Relaxed surfaces of Nb3B2Be2 (Immm)

Miller indices refer to the conventional cell with roughly a = 3.3 Å, b = 3.2 Å, c = 14.9 Å. A slab's termination, or an adsorbate's site, needn't be the most stable one. Unless it was free, the lattice is the bulk crystal's, which may come from another functional.

A (112) slab (10 B, 10 Be and 15 Nb atoms), relaxed in r2SCAN:
35
Lattice="4.644 0 0 0.0499 7.7014 0 0 0 24.6234" pbc="T T F"
B 1.054 2.332 7.525
Be 2.365 6.651 7.518
Nb 3.492 2.976 7.663
Nb 0.01 0.089 7.966
Be 2.296 0.944 8.082
Nb 1.148 4.646 8.223
B 3.497 5.367 8.356
B 3.444 1.564 9.581
Nb 1.126 2.277 9.84
Be 4.627 6.061 9.778
Nb 2.315 7.011 10.082
Be 4.585 0.241 10.402
Nb 3.451 4.005 10.372
B 1.129 4.725 10.597
B 1.079 0.876 11.819
Nb 3.405 1.589 12.034
Be 2.272 5.354 12.012
Nb 4.594 6.302 12.312
Nb 1.089 3.313 12.589
Be 2.272 7.25 12.612
B 3.415 4.026 12.805
B 3.365 0.178 14.026
Be 4.553 4.661 14.222
Nb 1.043 0.897 14.252
Nb 2.229 5.593 14.542
Nb 3.368 2.626 14.783
Be 4.562 6.543 14.846
B 1.05 3.339 15.043
B 1.047 7.237 16.267
Nb 3.346 0.257 16.401
Be 2.198 3.958 16.542
Nb 4.484 4.813 16.658
Nb 1.003 1.927 16.961
B 3.441 2.57 17.098
Be 2.179 5.953 17.105

A (001) slab (4 B, 4 Be and 6 Nb atoms), relaxed in r2SCAN:
14
Lattice="3.2483 0 0 0 3.3189 0 0 0 27.6473" pbc="T T F"
Nb 1.624 0 7.472
B 0 1.659 8.152
Be 1.624 1.659 9.164
Nb 0 0 10.155
Be 1.624 1.659 11.159
B 0 1.659 12.187
Nb 1.624 0 12.912
Nb 0 1.659 14.735
B 1.624 0 15.46
Be 0 0 16.489
Nb 1.624 1.659 17.493
Be 0 0 18.484
B 1.624 0 19.495
Nb 0 1.659 20.176

A (015) slab (10 B, 10 Be and 15 Nb atoms), relaxed in r2SCAN:
35
Lattice="3.2483 0 0 -1.6241 11.08 0 0 0 24.4195" pbc="T T F"
Be 1.624 9.283 7.421
B 0 4.725 7.652
Nb 0 0.724 7.754
Nb 1.624 3.129 7.981
Be 1.624 5.567 7.973
Nb 0 7.501 7.96
B 0 10.052 8.24
B 0 2.371 9.625
Be 1.624 6.833 9.637
Nb 1.624 9.278 9.884
Nb 0 4.957 10.037
Nb 1.624 0.654 10.113
Be 1.624 3.068 10.385
B 0 7.537 10.4
B 1.624 10.966 11.798
Be 1.624 4.383 11.873
Nb 1.624 6.808 12.08
Nb 0 2.485 12.21
Nb 0 9.243 12.339
Be 1.624 0.588 12.546
B 0 5.085 12.622
Be 1.624 1.902 14.035
B 1.624 8.513 14.019
Nb 1.624 4.316 14.307
Nb 0 0.014 14.382
Nb 0 6.773 14.535
B 0 2.599 14.794
Be 0 9.218 14.783
B 1.624 5.998 16.18
Nb 1.624 1.842 16.438
Be 0 10.484 16.446
Nb 1.624 8.55 16.46
Nb 0 4.247 16.666
B 0 0.246 16.768
Be 0 6.767 16.998

A (114) slab (12 B, 12 Be and 18 Nb atoms), relaxed in r2SCAN:
42
Lattice="4.644 0 0 -2.2221 8.6879 0 0 0 25.6543" pbc="T T F"
Be 2.383 1.573 7.343
Nb -0.953 8.176 7.531
B 3.535 0.22 7.9
Nb 0.084 2.534 8.05
B 1.14 4.818 8.201
Be 2.37 3.346 8.352
Nb -1.076 5.451 8.457
Nb 1.26 6.969 9.32
Be 0.051 0.415 9.366
B -1.04 7.596 9.755
Nb 2.356 1.283 9.893
B 3.537 3.563 9.959
Be 0.04 2.082 10.439
Nb 1.224 4.183 10.411
Nb -1.09 5.73 11.323
Be 0.102 7.849 11.294
B 1.235 6.359 11.746
Nb 2.411 8.681 11.852
B 1.178 2.326 11.963
Nb 3.499 2.95 12.348
Be 2.311 0.834 12.384
Nb 1.195 4.497 13.306
Be 2.383 6.614 13.27
B -1.128 5.121 13.691
Nb 0.061 7.454 13.802
B 3.459 1.089 13.908
Nb 1.139 1.717 14.332
Be 2.37 8.286 14.361
Nb 3.47 3.264 15.244
Be 0.01 5.365 15.215
B 1.156 3.884 15.695
Nb 2.338 6.164 15.761
B -1.132 8.539 15.899
Nb 3.434 0.478 16.334
Be -0.001 7.032 16.289
Nb 1.126 1.997 17.197
Be 2.324 4.101 17.302
B 3.554 2.629 17.453
Nb -0.035 4.914 17.604
B 1.159 7.227 17.754
Nb -1.219 7.959 18.123
Be 2.311 5.874 18.311

A (107) slab (12 B, 12 Be and 18 Nb atoms), relaxed in r2SCAN:
42
Lattice="3.3189 0 0 1.6595 13.5342 0 0 0 24.2389" pbc="T T F"
Nb 3.319 7.925 7.486
Be 1.659 11.377 7.466
Be 3.319 1.856 7.571
B 1.659 9.415 7.877
Nb 3.319 13.294 7.861
B 3.319 3.742 8.033
Nb 1.659 5.444 8.052
Nb 3.319 10.543 9.111
Be 3.319 0.721 9.36
Nb 1.659 2.665 9.355
B 1.659 12.324 9.361
B 3.319 6.482 9.512
Be 3.319 4.598 9.603
Nb 1.659 8.172 9.857
Nb 3.319 13.297 10.891
B 3.319 1.504 11.155
Be 3.319 3.423 11.182
Nb 1.659 5.349 11.23
Be 3.319 7.253 11.307
B 3.319 9.191 11.305
Nb 1.659 10.948 11.556
Nb 1.659 2.477 12.683
B 3.319 4.234 12.934
Be 3.319 6.172 12.931
Nb 1.659 8.077 13.008
Be 3.319 10.002 13.057
B 3.319 11.922 13.084
Nb 3.319 0.128 13.348
Nb 1.659 5.253 14.382
Be 3.319 8.828 14.636
B 3.319 6.943 14.727
B 1.659 1.102 14.878
Nb 1.659 10.761 14.884
Be 3.319 12.705 14.879
Nb 3.319 2.883 15.128
Nb 1.659 7.982 16.187
B 3.319 9.683 16.206
Nb 3.319 0.132 16.378
B 1.659 4.011 16.362
Be 3.319 11.57 16.668
Be 1.659 2.049 16.773
Nb 3.319 5.501 16.753

A (0 1 13) slab (20 B, 20 Be and 30 Nb atoms), relaxed in r2SCAN:
70
Lattice="3.2483 0 0 -1.6241 22.7884 0 0 0 27.4957" pbc="T T F"
Nb 0 21.804 7.533
B 0 0.574 7.749
Be 1.624 1.252 8.337
Nb 0 18.694 8.637
B 1.624 20.437 8.771
Nb 0 3.073 9.033
Be 1.624 4.945 9.182
Nb 0 15.63 9.679
Be 0 20.817 9.693
B 1.624 17.389 9.849
Nb 1.624 22.701 10.051
B 0 5.354 10.235
Be 1.624 1.823 10.345
Nb 1.624 7.175 10.457
Nb 0 12.539 10.675
Be 0 17.719 10.793
B 1.624 14.307 10.875
Nb 1.624 19.593 11.177
B 0 2.19 11.318
Nb 1.624 4.011 11.461
Nb 0 9.334 11.6
Be 0 21.481 11.559
B 1.624 11.218 11.832
Be 0 14.621 11.823
Nb 1.624 16.492 12.251
B 1.624 21.845 12.514
Nb 1.624 0.875 12.601
Nb 0 6.222 12.599
Be 0 18.372 12.678
B 1.624 8.024 12.796
Be 0 11.488 12.781
Nb 1.624 13.369 13.27
B 1.624 18.716 13.644
Nb 0 3.055 13.726
Be 0 15.24 13.727
Be 0 8.343 13.769
Nb 0 20.529 13.769
B 1.624 4.868 13.852
Nb 1.624 10.215 14.226
Be 0 12.095 14.714
B 1.624 15.56 14.7
Be 0 5.212 14.818
Nb 0 17.362 14.897
Nb 1.624 22.708 14.895
B 1.624 1.738 14.982
Nb 1.624 7.092 15.245
Be 0 8.963 15.673
B 1.624 12.365 15.664
Be 0 2.103 15.936
Nb 0 14.249 15.895
Nb 1.624 19.572 16.034
B 0 21.393 16.178
Nb 1.624 3.991 16.319
B 1.624 9.277 16.621
Be 0 5.865 16.703
Nb 0 11.044 16.821
Nb 1.624 16.409 17.038
Be 1.624 21.761 17.15
B 0 18.23 17.26
Nb 1.624 0.882 17.445
B 1.624 6.195 17.646
Be 0 2.767 17.803
Nb 0 7.954 17.817
Be 1.624 18.639 18.314
Nb 0 20.511 18.463
B 1.624 3.147 18.725
Nb 0 4.89 18.859
Be 1.624 22.332 19.159
B 1.624 0.222 19.746
Nb 0 1.78 19.963

A (1 0 11) slab (18 B, 18 Be and 27 Nb atoms), relaxed in r2SCAN:
63
Lattice="3.3189 0 0 1.6595 19.3158 0 0 0 26.0637" pbc="T T F"
Nb 3.319 2.493 7.553
Be 3.319 18.265 7.614
B 1.659 0.903 7.723
Be 3.319 14.269 8.2
Nb 1.659 16.234 8.243
B 1.659 3.819 8.749
Nb 3.319 5.548 8.715
Nb 1.659 10.839 8.861
B 3.319 12.395 8.968
Nb 3.319 0.059 9.241
Be 1.659 1.985 9.165
Be 3.319 17.444 9.553
Nb 3.319 8.59 9.844
B 1.659 6.753 9.95
B 3.319 15.537 9.884
Nb 1.659 13.722 9.962
Be 1.659 4.901 10.292
Nb 3.319 3.021 10.628
Be 1.659 1.112 10.906
B 1.659 9.794 11.114
Nb 3.319 11.518 11.152
Nb 1.659 16.77 11.22
B 3.319 18.535 11.192
Be 1.659 7.911 11.463
Nb 3.319 6.013 11.791
Be 1.659 4.132 12.143
Nb 3.319 14.564 12.279
B 1.659 12.78 12.377
Nb 3.319 0.454 12.511
B 1.659 2.234 12.487
Be 1.659 10.869 12.754
Nb 3.319 9.013 13.032
Be 1.659 7.157 13.31
B 1.659 15.792 13.576
Nb 3.319 17.572 13.553
B 1.659 5.246 13.687
Nb 3.319 3.463 13.785
Be 1.659 13.894 13.92
Nb 3.319 12.013 14.272
Be 1.659 10.115 14.601
Nb 1.659 1.256 14.844
Nb 3.319 6.508 14.912
B 1.659 8.233 14.949
B 1.659 18.807 14.871
Be 1.659 16.914 15.158
Nb 3.319 15.006 15.436
Be 1.659 13.125 15.772
Nb 1.659 4.305 16.102
B 1.659 11.273 16.114
B 3.319 2.489 16.18
Nb 3.319 9.436 16.22
Be 3.319 0.582 16.511
Nb 3.319 17.968 16.823
Be 1.659 16.041 16.899
B 3.319 5.632 17.095
Nb 1.659 7.187 17.203
Nb 3.319 12.479 17.348
B 1.659 14.208 17.314
Nb 1.659 1.792 17.821
Be 3.319 3.757 17.864
B 1.659 17.124 18.34
Nb 3.319 15.534 18.511
Be 1.659 19.078 18.45

A (109) slab (16 B, 16 Be and 24 Nb atoms), relaxed in r2SCAN:
56
Lattice="3.3189 0 0 1.6595 16.3581 0 0 0 25.6992" pbc="T T F"
Be 3.319 3.813 7.41
Nb 1.659 7.349 7.594
B 3.319 5.75 7.659
Be 1.659 16.158 7.702
Nb 1.659 1.753 7.895
Nb 3.319 12.691 8.108
B 1.659 14.243 8.333
B 3.319 8.571 8.878
Nb 1.659 10.376 8.921
Nb 1.659 4.809 9.104
Be 3.319 6.727 9.172
Be 3.319 2.861 9.293
Nb 3.319 15.488 9.421
B 3.319 0.937 9.48
B 3.319 11.479 10.282
Nb 1.659 13.209 10.433
Be 3.319 9.571 10.492
Nb 1.659 7.644 10.711
Nb 1.659 2.067 10.909
Be 3.319 5.734 10.85
B 3.319 3.823 11.009
B 3.319 14.373 11.757
Nb 1.659 16.146 11.805
Be 3.319 12.448 11.98
Nb 1.659 10.557 12.1
Be 3.319 8.66 12.295
Nb 1.659 4.958 12.405
B 3.319 6.737 12.504
B 1.659 0.913 13.195
Nb 3.319 2.692 13.294
Be 3.319 15.348 13.404
Nb 1.659 13.452 13.599
Be 3.319 11.56 13.719
Nb 1.659 7.863 13.895
B 3.319 9.635 13.943
B 1.659 3.827 14.69
Be 1.659 1.916 14.849
Nb 3.319 5.584 14.79
Nb 3.319 0.006 14.989
Be 3.319 14.438 15.207
Nb 1.659 10.799 15.266
B 3.319 12.529 15.417
B 1.659 6.713 16.219
Nb 3.319 8.521 16.278
Be 1.659 4.79 16.406
Be 1.659 0.924 16.527
Nb 3.319 2.841 16.595
Nb 1.659 13.632 16.778
B 3.319 15.437 16.821
B 1.659 9.765 17.366
Nb 3.319 11.317 17.591
Nb 3.319 5.898 17.804
B 1.659 1.9 18.04
Be 1.659 7.85 17.997
Nb 3.319 0.301 18.105
Be 1.659 3.838 18.29

A (011) slab (8 B, 8 Be and 12 Nb atoms), relaxed in r2SCAN:
28
Lattice="3.2483 0 0 -1.6241 7.5284 0 0 0 27.2904" pbc="T T F"
Be 1.624 1.452 7.324
B 0 2.254 7.895
Nb 0 4.748 8.228
Nb 0 0.072 8.811
Nb 1.624 2.723 9.443
B 1.624 5.206 9.9
Be 0 6.195 10.137
Be 1.624 0.597 10.633
B 0 1.582 10.894
Nb 0 4.115 11.41
Nb 1.624 6.794 12.018
Nb 1.624 1.962 12.653
B 1.624 4.465 13.186
Be 0 5.464 13.426
Be 0 7.398 13.865
B 0 0.869 14.104
Nb 0 3.372 14.637
Nb 1.624 6.068 15.272
Nb 1.624 1.219 15.88
B 1.624 3.752 16.396
Be 0 4.737 16.658
Be 0 6.667 17.153
B 0 0.127 17.39
Nb 0 2.611 17.847
Nb 1.624 5.262 18.48
Nb 1.624 0.586 19.063
B 1.624 3.079 19.396
Be 0 3.882 19.966

A (0 1 11) slab (18 B, 18 Be and 27 Nb atoms), relaxed in r2SCAN:
63
Lattice="3.2483 0 0 -1.6241 19.6756 0 0 0 27.3369" pbc="T T F"
Nb 0 18.603 7.525
B 0 0.498 7.669
Be 1.624 1.2 8.224
Nb 0 3.05 8.835
Nb 0 15.557 8.771
B 1.624 17.303 8.827
Be 1.624 4.918 8.898
Be 0 17.723 9.728
B 0 5.381 9.935
Nb 0 12.518 9.963
B 1.624 14.294 10.034
Nb 1.624 19.62 9.999
Nb 1.624 7.203 10.061
Be 1.624 1.864 10.205
Be 0 14.668 10.964
Nb 0 9.402 11.092
B 0 2.276 11.16
Nb 1.624 4.101 11.221
B 1.624 11.281 11.212
Nb 1.624 16.567 11.263
Be 0 18.472 11.561
Be 0 11.609 12.145
Nb 0 6.362 12.257
B 1.624 8.165 12.364
Nb 1.624 1.024 12.502
Nb 1.624 13.511 12.482
B 1.624 18.88 12.496
Be 0 15.413 12.817
Be 0 8.544 13.32
Nb 0 3.255 13.527
B 1.624 5.068 13.571
Nb 1.624 10.438 13.668
B 1.624 15.808 13.766
Nb 0 17.622 13.81
Be 0 12.332 14.017
Be 0 5.463 14.52
Nb 0 0.177 14.835
B 1.624 1.997 14.841
Nb 1.624 7.366 14.855
B 1.624 12.712 14.973
Nb 0 14.515 15.08
Be 0 9.268 15.192
Be 0 2.405 15.776
Nb 1.624 4.31 16.074
B 1.624 9.595 16.124
Nb 1.624 16.776 16.116
Nb 0 11.475 16.245
B 0 18.6 16.177
Be 0 6.209 16.373
Be 1.624 19.012 17.132
Nb 1.624 1.257 17.338
B 1.624 6.583 17.303
Nb 1.624 13.674 17.276
Nb 0 8.359 17.374
B 0 15.495 17.402
Be 0 3.153 17.608
Be 1.624 15.958 18.439
B 1.624 3.574 18.51
Nb 0 17.827 18.502
Nb 0 5.32 18.566
Be 0 0.001 19.113
B 1.624 0.703 19.668
Nb 0 2.274 19.812

A (010) slab (14 B, 14 Be and 21 Nb atoms), relaxed in r2SCAN:
49
Lattice="3.2483 0 0 0 14.6864 0 0 0 24.7367" pbc="T T F"
Be 0 6.15 7.249
Be 0 8.537 7.249
Nb 0 0 7.514
Nb 1.624 2.789 7.483
Nb 1.624 11.897 7.483
B 1.624 5.209 7.656
B 1.624 9.477 7.656
Nb 1.624 7.343 8.861
B 0 2.002 9.031
B 0 12.684 9.031
Be 1.624 0.991 9.062
Nb 0 4.524 9.086
Nb 0 10.162 9.086
Be 1.624 13.695 9.062
Nb 0 0 10.714
Nb 1.624 2.759 10.716
B 1.624 5.333 10.741
Be 0 6.359 10.663
Be 0 8.327 10.663
B 1.624 9.353 10.741
Nb 1.624 11.927 10.716
Be 1.624 0.994 12.368
B 0 2.023 12.368
Nb 0 4.605 12.368
Nb 1.624 7.343 12.368
Nb 0 10.082 12.368
B 0 12.663 12.368
Be 1.624 13.692 12.368
Nb 0 0 14.023
Nb 1.624 2.759 14.021
B 1.624 5.333 13.996
B 1.624 9.353 13.996
Nb 1.624 11.927 14.021
Be 0 6.359 14.073
Be 0 8.327 14.073
Be 1.624 0.991 15.675
B 0 2.002 15.706
Nb 0 4.524 15.65
Nb 0 10.162 15.65
B 0 12.684 15.706
Be 1.624 13.695 15.675
Nb 1.624 7.343 15.876
B 1.624 5.209 17.081
B 1.624 9.477 17.081
Nb 0 0 17.223
Nb 1.624 2.789 17.253
Nb 1.624 11.897 17.253
Be 0 6.15 17.488
Be 0 8.537 17.488

A (116) slab (28 B, 28 Be and 42 Nb atoms), relaxed in r2SCAN:
98
Lattice="9.2879 0 0 0.1498 10.1205 0 0 0 26.5707" pbc="T T F"
Nb 9.26 0.241 7.615
Be 6.783 0.679 7.999
Be 2.306 0.618 8.098
B 1.158 2.16 8.089
Nb 3.577 5.636 8.136
Nb 8.224 5.677 8.121
B 5.889 2.408 8.243
Be 4.706 7.739 8.262
Be 9.382 7.791 8.264
Nb 8.128 2.739 8.496
Nb 3.52 2.764 8.542
B 1.207 6.298 8.624
B 5.863 6.327 8.616
Nb 2.345 8.475 9.139
Nb 7.081 8.51 9.133
Be 4.725 9.326 9.535
B 8.061 0.65 9.623
Nb 1.183 4.103 9.631
B 3.385 0.735 9.715
Nb 5.808 4.175 9.662
Be 9.358 9.224 9.749
Be 2.36 6.183 10.109
Be 7.028 6.209 10.098
Nb 1.109 1.18 10.206
Nb 5.756 1.215 10.157
B 3.506 4.65 10.194
B 8.157 4.647 10.165
Nb 9.325 6.943 10.762
Nb 4.681 6.963 10.754
B 1.218 9.165 11.31
B 5.869 9.171 11.266
Nb 3.455 2.544 11.387
Nb 8.092 2.523 11.369
Be 2.369 7.634 11.464
Be 7.014 7.647 11.456
Be 9.293 4.607 11.731
Be 4.644 4.62 11.76
Nb 3.563 9.72 11.788
Nb 8.183 9.728 11.829
B 1.136 3.061 11.895
B 5.78 3.07 11.901
Nb 6.961 5.326 12.445
Nb 2.317 5.318 12.454
B 3.509 7.599 13.001
B 8.153 7.608 13.008
Nb 1.089 0.929 13.066
Nb 5.731 0.927 13.063
Be 9.287 6.048 13.116
Be 4.638 6.053 13.124
Be 6.922 3.006 13.447
Be 2.273 3.011 13.455
Nb 1.183 8.129 13.505
Nb 5.829 8.132 13.508
B 3.407 1.45 13.563
B 8.051 1.46 13.57
Nb 4.599 3.733 14.126
Nb 9.243 3.741 14.117
B 1.136 5.997 14.676
B 5.78 5.989 14.67
Nb 3.527 9.451 14.741
Be 6.916 4.438 14.81
Be 2.267 4.452 14.84
Nb 8.147 9.46 14.783
Be 4.546 1.412 15.114
Be 9.191 1.425 15.107
Nb 3.468 6.536 15.202
Nb 8.105 6.514 15.184
B 1.204 10.014 15.261
B 5.841 10.008 15.304
Nb 2.235 2.116 15.809
Nb 6.879 2.095 15.816
B 3.402 4.411 16.405
B 8.054 4.409 16.377
Nb 5.804 7.844 16.414
Nb 1.163 7.878 16.364
Be 4.532 2.85 16.473
Be 9.2 2.875 16.462
Be 2.352 9.955 16.822
Nb 5.752 4.884 16.908
Nb 1.089 4.956 16.939
B 8.175 8.323 16.856
B 3.499 8.409 16.947
Be 6.985 9.853 17.036
Nb 4.479 0.548 17.438
Nb 9.215 0.584 17.432
B 1.065 2.76 17.946
B 5.697 2.732 17.955
Nb 8.04 6.295 18.028
Nb 3.432 6.319 18.075
Be 2.178 1.268 18.307
Be 6.853 1.319 18.309
B 5.671 6.651 18.328
Nb 7.983 3.422 18.435
Nb 3.336 3.381 18.45
B 1.114 6.899 18.482
Be 9.254 8.441 18.472
Be 4.777 8.379 18.572
Nb 2.3 8.818 18.955

A (100) slab (14 B, 14 Be and 21 Nb atoms), relaxed in r2SCAN:
49
Lattice="3.3189 0 0 0 14.6864 0 0 0 24.5248" pbc="T T F"
Be 0 6.263 7.325
Be 0 8.423 7.325
Nb 0 0 7.47
B 1.659 1.841 7.522
Nb 1.659 4.444 7.473
Nb 1.659 10.242 7.473
B 1.659 12.845 7.522
Nb 1.659 7.343 8.892
Nb 0 2.736 8.974
B 0 5.277 8.982
B 0 9.409 8.982
Nb 0 11.95 8.974
Be 1.659 0.961 9.113
Be 1.659 13.725 9.113
Nb 1.659 4.582 10.619
Be 0 6.353 10.595
Be 0 8.333 10.595
Nb 1.659 10.104 10.619
Nb 0 0 10.669
B 1.659 2.057 10.662
B 1.659 12.629 10.662
Be 1.659 1.006 12.262
Nb 0 2.784 12.262
B 0 5.352 12.262
Nb 1.659 7.343 12.262
B 0 9.335 12.262
Nb 0 11.903 12.262
Be 1.659 13.68 12.262
Nb 0 0 13.856
B 1.659 2.057 13.863
Nb 1.659 4.582 13.906
Be 0 6.353 13.93
Be 0 8.333 13.93
Nb 1.659 10.104 13.906
B 1.659 12.629 13.863
Be 1.659 0.961 15.412
Be 1.659 13.725 15.412
B 0 5.277 15.542
B 0 9.409 15.542
Nb 0 2.736 15.55
Nb 1.659 7.343 15.633
Nb 0 11.95 15.55
B 1.659 1.841 17.003
B 1.659 12.845 17.003
Nb 0 0 17.055
Nb 1.659 4.444 17.052
Nb 1.659 10.242 17.052
Be 0 6.263 17.199
Be 0 8.423 17.199

A (019) slab (16 B, 16 Be and 24 Nb atoms), relaxed in r2SCAN:
56
Lattice="3.2483 0 0 -1.6241 16.6427 0 0 0 27.2102" pbc="T T F"
Nb 1.624 10.7 7.587
B 0 12.27 7.624
Be 1.624 13.009 8.137
Be 0 0.115 8.552
Nb 0 14.896 8.618
Nb 1.624 7.735 9.037
B 0 9.488 8.974
B 1.624 0.644 9.554
Nb 0 2.466 9.552
Be 1.624 9.965 9.844
Nb 0 11.879 9.987
Be 1.624 13.808 10.066
Nb 1.624 4.726 10.411
B 0 6.596 10.374
Nb 1.624 16.106 10.928
B 0 14.283 10.99
Be 1.624 7.002 11.28
Nb 0 8.921 11.454
Be 1.624 10.841 11.622
Nb 1.624 1.782 11.803
B 0 3.588 11.779
Nb 1.624 13.127 12.414
B 0 11.314 12.528
Be 1.624 4.031 12.708
Nb 0 5.942 12.877
Be 1.624 7.871 13.08
B 0 0.596 13.209
Nb 0 15.429 13.288
Nb 1.624 10.149 13.922
B 0 8.339 14.002
Be 1.624 1.064 14.13
Nb 0 2.993 14.333
Be 1.624 4.904 14.502
B 1.624 14.264 14.682
Nb 0 12.45 14.796
B 0 5.347 15.431
Nb 1.624 7.153 15.407
Be 0 14.737 15.588
Nb 0 0.014 15.756
Be 1.624 1.933 15.93
B 1.624 11.294 16.22
Nb 0 9.472 16.282
B 0 2.339 16.836
Nb 1.624 4.209 16.799
Be 0 11.77 17.144
Nb 1.624 13.698 17.223
Be 0 15.613 17.366
Nb 0 6.469 17.658
B 1.624 8.291 17.657
Nb 1.624 1.2 18.173
B 1.624 16.09 18.236
Nb 1.624 10.682 18.593
Be 0 8.821 18.658
Be 0 12.568 19.073
B 1.624 13.308 19.586
Nb 0 14.878 19.623

A (103) slab (8 B, 8 Be and 12 Nb atoms), relaxed in r2SCAN:
28
Lattice="3.3189 0 0 1.6595 8.8127 0 0 0 25.145" pbc="T T F"
Be 3.319 5.24 7.573
B 3.319 8.523 7.667
Nb 3.319 1.312 8.307
Nb 1.659 7.051 8.506
Nb 1.659 3.805 8.728
Be 3.319 8.757 9.446
B 3.319 5.327 9.582
B 1.659 1.704 10.076
Be 3.319 7.066 10.427
Nb 3.319 3.21 11.008
Nb 1.659 8.808 11.236
Nb 1.659 5.614 11.389
Be 1.659 1.731 12.016
B 3.319 7.111 12.354
B 1.659 3.497 12.791
Be 1.659 0.065 13.129
Nb 3.319 4.994 13.756
Nb 3.319 1.8 13.909
Nb 1.659 7.399 14.137
Be 1.659 3.543 14.718
B 1.659 0.092 15.069
B 1.659 5.282 15.563
Be 1.659 1.851 15.699
Nb 3.319 6.804 16.417
Nb 3.319 3.558 16.639
Nb 3.319 0.484 16.837
B 1.659 2.086 17.478
Be 1.659 5.369 17.572

A (219) slab (20 B, 20 Be and 30 Nb atoms), relaxed in r2SCAN:
70
Lattice="7.39 0 0 2.33 9.8498 0 0 0 25.2369" pbc="T T F"
Be 4.953 4.197 7.587
Nb 5.317 9.691 7.581
Be 8.104 7.121 7.701
B 7.499 9.001 7.773
Nb 2.994 6.079 7.868
Nb 0.789 1.797 8.153
B 6.21 2.994 8.211
Be 2.512 3.628 8.43
Nb 2.308 8.857 8.495
B 4.485 7.865 8.641
Be 5.316 6.088 8.719
Nb 7.542 4.846 8.859
Nb 5.217 0.979 9.083
B 2.944 1.84 9.066
B 8.959 6.843 9.592
Nb 6.747 7.882 9.574
Be 6.789 2.644 9.886
Nb 4.579 3.938 9.977
Be 2.331 5.084 9.972
B 7.447 0.875 10.165
Nb 4.586 9.732 10.243
Nb 3.81 6.898 10.642
B 6.014 5.852 10.652
Be 3.753 1.71 10.847
Nb 1.586 2.915 10.957
Be 6.769 4.151 11.134
Nb 8.991 8.751 11.308
B 6.806 9.817 11.262
Nb 8.235 5.955 11.725
B 3.043 4.916 11.783
Be 0.761 0.712 11.961
Nb 5.952 1.942 12.091
Be 3.758 3.173 12.202
B 3.799 8.795 12.34
Nb 6.015 7.788 12.402
Nb 5.258 4.979 12.835
B 7.475 3.971 12.897
Be 7.516 9.594 13.035
Nb 2.991 0.975 13.145
Be 0.792 2.205 13.275
Nb 3.038 6.812 13.512
B 8.23 7.851 13.453
Nb 2.282 4.015 13.929
B 4.467 2.95 13.975
Be 4.504 8.615 14.102
Nb 7.357 0.001 14.28
Be 5.19 1.207 14.389
Nb 7.463 5.869 14.595
B 5.259 6.914 14.585
Nb 6.687 3.034 14.994
B 1.497 2.042 15.072
Be 8.942 7.682 15.265
Nb 6.694 8.829 15.26
Be 2.155 0.273 15.351
B 2.314 5.924 15.645
Nb 4.527 4.885 15.663
B 5.999 1.076 16.171
Nb 3.726 1.938 16.154
Nb 3.731 7.921 16.378
Be 5.957 6.679 16.517
B 6.788 4.902 16.596
Nb 1.575 3.91 16.742
Be 8.761 9.138 16.807
B 5.063 9.773 17.026
Nb 0.764 1.12 17.084
Nb 8.279 6.687 17.369
B 3.774 3.766 17.464
Be 3.169 5.645 17.536
Be 6.32 8.57 17.65
Nb 5.957 3.075 17.656
